Relaxed point defects in InLuO3 (Ibca)

Each is one defect in a periodic cell, named by the atoms that it adds and removes. Nearby atoms may have rearranged, and its site needn't be the most stable one. Unless it was free, the lattice is the bulk crystal's, which may come from another functional.

In in place of one O atom (In17Lu16O47, charge +1), loosely relaxed in r2SCAN:
80
Lattice="10.2553 0 0 0 0 -10.273 0 10.2838 0" pbc="T T T"
Lu 2.598 9.96 -10.254
Lu 5.18 2.572 -9.944
Lu 0.076 7.705 -9.887
O 3.624 1.241 -9.166
O 0.903 3.782 -9.231
O 6.88 3.836 -9.237
O 8.776 9.059 -9.181
O 6.548 6.921 -9.118
O 9.161 1.546 -9.042
O 1.829 6.318 -9.014
O 4.016 8.684 -8.964
O 6.364 1.092 -8.703
O 9.129 6.272 -8.677
O 1.244 9.195 -8.662
In 3.446 4.884 -8.089
In 5.971 5.249 -7.86
In 9.918 0.022 -7.711
In 2.516 2.424 -7.671
In 7.715 2.512 -7.705
In 7.81 7.821 -7.693
In 4.837 10.252 -7.694
In 0.278 5.106 -7.634
In 2.492 7.836 -7.566
O 1.216 1.084 -6.701
O 8.958 4.01 -6.724
O 6.366 9.165 -6.694
O 3.731 6.248 -6.532
O 6.256 3.55 -6.411
O 9.181 8.769 -6.359
O 8.652 1.218 -6.278
O 4.052 1.454 -6.346
O 6.791 6.429 -6.304
O 1.048 6.737 -6.336
O 3.574 9.021 -6.197
O 1.385 3.961 -6.092
Lu 5.135 7.672 -5.463
Lu 10.199 2.538 -5.431
Lu 2.57 0.309 -5.099
Lu 7.654 4.78 -5.129
Lu 7.671 9.958 -5.11
Lu 2.443 5.46 -4.95
Lu 5.105 2.572 -4.816
Lu 10.221 7.729 -4.744
O 6.676 1.248 -3.997
O 8.606 6.394 -3.997
O 1.575 9.026 -3.985
O 1.079 1.509 -3.88
O 9.05 3.538 -3.919
O 3.524 3.865 -3.93
O 4.007 6.712 -3.851
O 6.223 8.695 -3.882
O 6.296 4.035 -3.553
O 3.906 1.086 -3.531
O 9.008 9.18 -3.524
O 1.157 6.303 -3.441
In 9.8 5.135 -2.651
In 2.554 2.477 -2.582
In 7.639 2.557 -2.582
In 4.788 5.145 -2.55
In 2.589 7.783 -2.572
In 5.464 10.264 -2.564
In 7.67 7.722 -2.542
In 0.316 10.26 -2.535
O 1.089 3.924 -1.842
O 8.973 1.077 -1.608
O 6.343 6.221 -1.557
O 3.932 9.187 -1.542
O 6.191 1.583 -1.234
O 8.637 3.896 -1.224
O 3.504 6.419 -1.175
O 9.209 6.737 -1.246
O 1.141 8.723 -1.212
O 1.571 1.242 -1.104
O 3.899 3.604 -1.119
O 6.688 9.027 -1.131
Lu 10.178 2.548 -0.402
Lu 2.267 4.861 -0.407
Lu 5.115 7.681 -0.3
Lu 7.808 5.512 -0.059
Lu 7.689 0.298 -0.008

In in place of one O atom (In17Lu16O47, charge +3), loosely relaxed in r2SCAN:
80
Lattice="10.2553 0 0 0 0 -10.273 0 10.2838 0" pbc="T T T"
Lu 5.179 2.555 -9.991
Lu 0.025 7.72 -9.928
O 3.587 1.268 -9.212
O 6.714 3.889 -9.155
O 8.705 9.026 -9.182
O 1.245 3.582 -9.125
O 9.182 1.569 -9.022
O 1.763 6.275 -9.041
O 6.336 6.768 -9.031
O 4.013 8.72 -9.006
O 6.362 1.106 -8.72
O 9.073 6.253 -8.721
O 1.224 9.196 -8.701
In 3.174 4.776 -8.04
In 2.358 2.152 -7.8
In 7.712 2.518 -7.71
In 0.249 5.157 -7.695
In 5.856 5.21 -7.673
In 7.74 7.77 -7.712
In 9.856 10.241 -7.714
In 4.85 10.267 -7.708
In 2.522 7.857 -7.632
O 1.145 0.972 -6.657
O 9.07 4.013 -6.718
O 3.931 6.215 -6.694
O 6.385 9.19 -6.713
O 1.768 3.908 -6.469
O 3.967 1.544 -6.44
O 6.299 3.55 -6.39
O 1.148 6.673 -6.364
O 9.167 8.699 -6.385
O 8.684 1.253 -6.256
O 6.819 6.428 -6.244
O 3.593 9.023 -6.237
Lu 0.004 2.544 -5.481
Lu 5.185 7.721 -5.464
Lu 2.587 0.287 -5.095
Lu 7.711 4.779 -5.1
Lu 7.714 9.957 -5.113
Lu 2.539 5.487 -4.985
Lu 5.113 2.552 -4.825
Lu 10.241 7.699 -4.775
O 6.701 1.247 -4.016
O 3.53 3.866 -3.963
O 8.649 6.383 -3.987
O 1.585 9.008 -4.013
O 1.116 1.535 -3.913
O 9.126 3.528 -3.926
O 4.023 6.706 -3.915
O 6.261 8.703 -3.887
O 3.934 1.081 -3.567
O 6.328 4.017 -3.57
O 1.202 6.245 -3.487
O 9.05 9.163 -3.549
In 2.574 2.48 -2.599
In 7.684 2.541 -2.598
In 4.833 5.149 -2.59
In 9.816 5.135 -2.619
In 7.702 7.726 -2.555
In 2.6 7.774 -2.606
In 0.334 10.26 -2.572
In 5.493 10.269 -2.585
O 1.085 3.921 -1.794
O 9.027 1.082 -1.598
O 6.349 6.243 -1.577
O 3.942 9.189 -1.59
O 6.226 1.578 -1.256
O 3.935 3.621 -1.172
O 8.634 3.869 -1.158
O 3.55 6.435 -1.207
O 9.174 6.709 -1.24
O 1.14 8.693 -1.243
O 1.59 1.231 -1.144
O 6.717 9.031 -1.135
Lu 2.336 4.888 -0.468
Lu 10.221 2.524 -0.403
Lu 5.14 7.719 -0.34
Lu 7.699 0.309 -0.026
Lu 7.72 5.484 -0.05
Lu 2.589 9.929 -0.049

In in place of one O atom (In17Lu16O47, charge +5), loosely relaxed in r2SCAN:
80
Lattice="10.2553 0 0 0 0 -10.273 0 10.2838 0" pbc="T T T"
Lu 5.168 2.484 -10.072
Lu 10.233 7.754 -9.979
O 3.639 1.208 -9.204
O 1.851 3.529 -9.184
O 6.539 3.905 -9.167
O 8.691 9.065 -9.174
O 1.625 6.315 -9.089
O 9.228 1.652 -8.993
O 6.292 6.758 -9.032
O 4.008 8.702 -9.016
O 6.392 1.094 -8.748
O 8.975 6.306 -8.745
O 1.194 9.245 -8.744
In 2.668 4.931 -7.886
In 2.414 2.028 -7.755
In 7.659 2.498 -7.712
In 7.674 7.833 -7.74
In 2.485 7.98 -7.689
In 4.881 10.254 -7.732
In 9.833 10.255 -7.71
In 5.888 5.213 -7.648
In 10.197 5.435 -7.416
O 4.025 5.939 -6.833
O 8.979 4.006 -6.694
O 6.374 9.199 -6.709
O 1.146 0.924 -6.625
O 3.998 1.52 -6.432
O 6.268 3.546 -6.394
O 1.613 3.876 -6.409
O 1.268 6.682 -6.366
O 9.19 8.647 -6.401
O 8.663 1.235 -6.278
O 6.841 6.439 -6.237
O 3.594 8.974 -6.243
Lu 10.235 2.513 -5.466
Lu 5.198 7.702 -5.469
Lu 2.615 0.273 -5.067
Lu 7.723 9.94 -5.118
Lu 7.662 4.778 -5.044
Lu 2.536 5.419 -4.894
Lu 5.133 2.535 -4.807
Lu 0.005 7.728 -4.738
O 6.735 1.234 -4.02
O 8.679 6.38 -4.005
O 4.029 6.669 -3.968
O 1.612 9.002 -4.008
O 1.133 1.53 -3.911
O 9.122 3.532 -3.92
O 3.544 3.834 -3.927
O 6.264 8.677 -3.913
O 3.956 1.075 -3.558
O 9.069 9.169 -3.55
O 6.324 3.989 -3.538
O 1.214 6.236 -3.454
In 2.595 2.464 -2.586
In 7.717 2.528 -2.594
In 4.86 5.148 -2.578
In 9.799 5.128 -2.61
In 7.716 7.726 -2.57
In 2.638 7.797 -2.619
In 0.357 10.267 -2.576
In 5.522 10.254 -2.608
O 1.08 3.918 -1.793
O 9.096 1.114 -1.582
O 6.361 6.263 -1.605
O 3.968 9.199 -1.609
O 6.261 1.556 -1.293
O 1.146 8.689 -1.265
O 3.6 6.48 -1.236
O 9.148 6.69 -1.244
O 6.761 9.048 -1.156
O 1.625 1.236 -1.144
O 3.956 3.683 -1.141
O 8.647 3.847 -1.12
Lu 2.339 4.971 -0.56
Lu 0.011 2.518 -0.396
Lu 5.174 7.748 -0.357
Lu 7.668 5.458 -0.08
Lu 2.602 9.921 -0.084
Lu 7.736 0.335 -0.048

In in place of one O atom (In17Lu16O47, charge -1), loosely relaxed in r2SCAN:
80
Lattice="10.2553 0 0 0 0 -10.273 0 10.2838 0" pbc="T T T"
Lu 2.515 4.855 -10.262
Lu 7.648 0.34 -10.217
Lu 2.609 9.969 -10.187
Lu 5.11 2.657 -9.945
Lu 10.247 7.76 -9.926
O 3.659 8.225 -9.249
O 3.648 1.264 -9.145
O 6.713 4.038 -9.113
O 1.454 6.357 -9.119
O 8.66 9.034 -9.092
O 9.167 1.58 -9.003
O 1.131 3.565 -8.953
O 6.235 6.842 -9.04
O 3.955 4.213 -8.824
O 6.448 1.422 -8.651
O 9.028 6.221 -8.698
O 1.176 9.227 -8.674
In 5.527 9.257 -8.538
In 9.907 0.04 -7.677
In 7.767 2.712 -7.714
In 0.306 5.145 -7.673
In 5.446 5.198 -7.713
In 2.458 7.697 -7.654
In 7.868 7.581 -7.59
In 2.588 2.766 -7.512
In 4.83 1.13 -7.098
O 8.985 4.089 -6.666
O 3.868 6.218 -6.681
O 6.497 8.924 -6.663
O 1.169 1.083 -6.602
O 8.623 1.296 -6.259
O 6.166 3.547 -6.341
O 6.68 6.307 -6.262
O 1.048 6.743 -6.349
O 9.198 8.758 -6.338
O 3.461 8.969 -6.234
O 1.366 4.012 -6.129
Lu 5.079 7.716 -5.479
Lu 10.21 2.549 -5.409
Lu 2.519 0.265 -5.117
Lu 7.645 4.791 -5.086
Lu 2.522 5.508 -5.1
Lu 7.641 9.999 -5.15
Lu 10.233 7.747 -4.744
Lu 5.15 2.646 -4.635
O 3.482 3.919 -3.974
O 8.637 6.404 -4.015
O 1.557 9.059 -3.965
O 6.754 1.289 -3.908
O 3.987 6.738 -3.87
O 6.198 8.745 -3.914
O 1.09 1.565 -3.834
O 9.107 3.581 -3.825
O 3.891 1.122 -3.609
O 9.021 9.238 -3.565
O 6.325 4.047 -3.482
O 1.182 6.279 -3.514
In 5.476 0.027 -2.568
In 4.715 5.141 -2.571
In 2.53 7.744 -2.553
In 7.693 7.747 -2.616
In 0.315 0.016 -2.508
In 2.525 2.563 -2.547
In 7.711 2.573 -2.48
In 9.897 5.155 -2.537
O 1.18 4.037 -1.565
O 6.332 6.222 -1.639
O 3.904 9.217 -1.616
O 9.034 1.107 -1.511
O 3.961 3.56 -1.279
O 9.137 6.75 -1.26
O 6.227 1.587 -1.215
O 3.477 6.356 -1.215
O 1.117 8.742 -1.225
O 6.774 9.042 -1.24
O 1.59 1.248 -1.092
O 8.667 3.914 -1.068
Lu 5.098 7.67 -0.534
Lu 0.021 2.569 -0.293
Lu 7.663 5.542 -0.019

In in place of one O atom (In17Lu16O47, charge +2, atomic moments summing to 0.8 μB), relaxed in r2SCAN:
80
Lattice="10.2553 0 0 0 0 -10.273 0 10.2838 0" pbc="T T T"
Lu 5.167 2.563 -9.957
Lu 0.044 7.714 -9.901
O 3.592 1.254 -9.177
O 6.792 3.866 -9.191
O 8.737 9.048 -9.174
O 1.087 3.664 -9.145
O 6.443 6.852 -9.063
O 9.16 1.562 -9.023
O 1.796 6.296 -9.013
O 4.006 8.705 -8.975
O 6.355 1.102 -8.7
O 9.099 6.259 -8.697
O 1.226 9.193 -8.675
In 3.328 4.852 -8.052
In 5.92 5.229 -7.756
In 2.431 2.319 -7.732
In 7.708 2.517 -7.697
In 0.26 5.129 -7.657
In 7.773 7.806 -7.694
In 4.833 10.265 -7.69
In 9.886 10.282 -7.705
In 2.496 7.858 -7.584
O 1.181 1.037 -6.68
O 8.998 4.021 -6.711
O 6.369 9.182 -6.694
O 3.811 6.249 -6.586
O 4.009 1.504 -6.379
O 6.27 3.56 -6.396
O 9.167 8.744 -6.365
O 8.667 1.243 -6.258
O 1.553 3.93 -6.265
O 6.797 6.434 -6.265
O 1.081 6.715 -6.341
O 3.578 9.03 -6.205
Lu 10.232 2.558 -5.455
Lu 5.151 7.702 -5.451
Lu 2.572 0.31 -5.092
Lu 7.675 4.782 -5.1
Lu 7.686 9.968 -5.106
Lu 2.479 5.48 -4.966
Lu 5.101 2.571 -4.812
Lu 10.223 7.723 -4.751
O 6.683 1.257 -3.997
O 8.619 6.396 -3.985
O 1.573 9.025 -3.991
O 1.091 1.532 -3.891
O 9.088 3.542 -3.913
O 3.52 3.876 -3.936
O 4.005 6.715 -3.872
O 6.235 8.709 -3.876
O 3.914 1.093 -3.54
O 6.306 4.032 -3.55
O 1.169 6.28 -3.457
O 9.02 9.182 -3.529
In 2.558 2.486 -2.582
In 7.658 2.556 -2.579
In 9.802 5.143 -2.623
In 4.801 5.154 -2.561
In 2.586 7.784 -2.582
In 5.47 10.274 -2.565
In 7.679 7.733 -2.542
In 0.32 10.269 -2.548
O 1.081 3.93 -1.802
O 8.997 1.088 -1.593
O 6.337 6.241 -1.56
O 3.929 9.193 -1.559
O 6.202 1.585 -1.235
O 8.635 3.888 -1.179
O 3.52 6.435 -1.179
O 9.182 6.731 -1.236
O 1.131 8.713 -1.221
O 1.574 1.242 -1.118
O 3.913 3.617 -1.134
O 6.697 9.035 -1.124
Lu 10.199 2.541 -0.383
Lu 2.302 4.878 -0.427
Lu 5.12 7.71 -0.312
Lu 7.755 5.505 -0.052
Lu 7.688 0.312 -0.008
Lu 2.586 9.946 -0.007

In in place of one O atom (In17Lu16O47, charge +4, atomic moments summing to 0.7 μB), loosely relaxed in r2SCAN:
80
Lattice="10.2553 0 0 0 0 -10.273 0 10.2838 0" pbc="T T T"
Lu 5.185 2.522 -10.028
Lu 0.012 7.736 -9.943
O 3.594 1.27 -9.209
O 6.632 3.907 -9.151
O 8.702 9.035 -9.182
O 1.391 3.594 -9.125
O 9.197 1.603 -9.008
O 1.754 6.282 -9.048
O 6.322 6.766 -9.027
O 4.013 8.722 -9.005
O 6.37 1.104 -8.73
O 9.059 6.26 -8.731
O 1.217 9.21 -8.711
In 3.016 4.798 -8.014
In 2.357 2.083 -7.774
In 7.688 2.515 -7.707
In 0.192 5.197 -7.655
In 5.861 5.231 -7.653
In 7.734 7.784 -7.716
In 9.845 10.244 -7.712
In 4.864 10.261 -7.71
In 2.51 7.89 -7.644
O 3.971 6.135 -6.756
O 9.053 4.006 -6.718
O 6.389 9.192 -6.713
O 1.135 0.944 -6.631
O 1.754 3.888 -6.461
O 3.972 1.536 -6.437
O 6.272 3.563 -6.397
O 1.185 6.661 -6.365
O 9.175 8.687 -6.389
O 8.67 1.252 -6.262
O 6.834 6.435 -6.238
O 3.597 8.999 -6.235
Lu 10.246 2.526 -5.469
Lu 5.202 7.721 -5.461
Lu 2.595 0.274 -5.079
Lu 7.701 4.778 -5.088
Lu 7.721 9.953 -5.113
Lu 2.533 5.464 -4.948
Lu 5.118 2.547 -4.813
Lu 10.245 7.699 -4.772
O 6.709 1.245 -4.018
O 8.654 6.379 -3.993
O 1.589 9 -4.014
O 1.123 1.529 -3.91
O 9.123 3.528 -3.925
O 3.535 3.86 -3.932
O 4.024 6.694 -3.945
O 6.264 8.696 -3.894
O 3.939 1.082 -3.561
O 6.327 4.011 -3.563
O 9.058 9.162 -3.551
O 1.207 6.236 -3.47
In 2.573 2.472 -2.591
In 7.696 2.537 -2.6
In 9.802 5.134 -2.618
In 4.847 5.156 -2.586
In 7.713 7.729 -2.559
In 2.614 7.788 -2.617
In 0.338 10.258 -2.574
In 5.504 10.263 -2.595
O 1.068 3.911 -1.805
O 9.051 1.095 -1.589
O 6.355 6.255 -1.584
O 3.951 9.197 -1.596
O 6.238 1.57 -1.272
O 3.573 6.459 -1.226
O 9.17 6.703 -1.238
O 1.146 8.692 -1.248
O 1.599 1.233 -1.139
O 3.921 3.658 -1.126
O 8.629 3.86 -1.139
O 6.735 9.041 -1.143
Lu 2.306 4.945 -0.538
Lu 10.232 2.523 -0.401
Lu 5.157 7.741 -0.347
Lu 7.704 5.481 -0.06
Lu 2.593 9.926 -0.058
Lu 7.714 0.316 -0.032
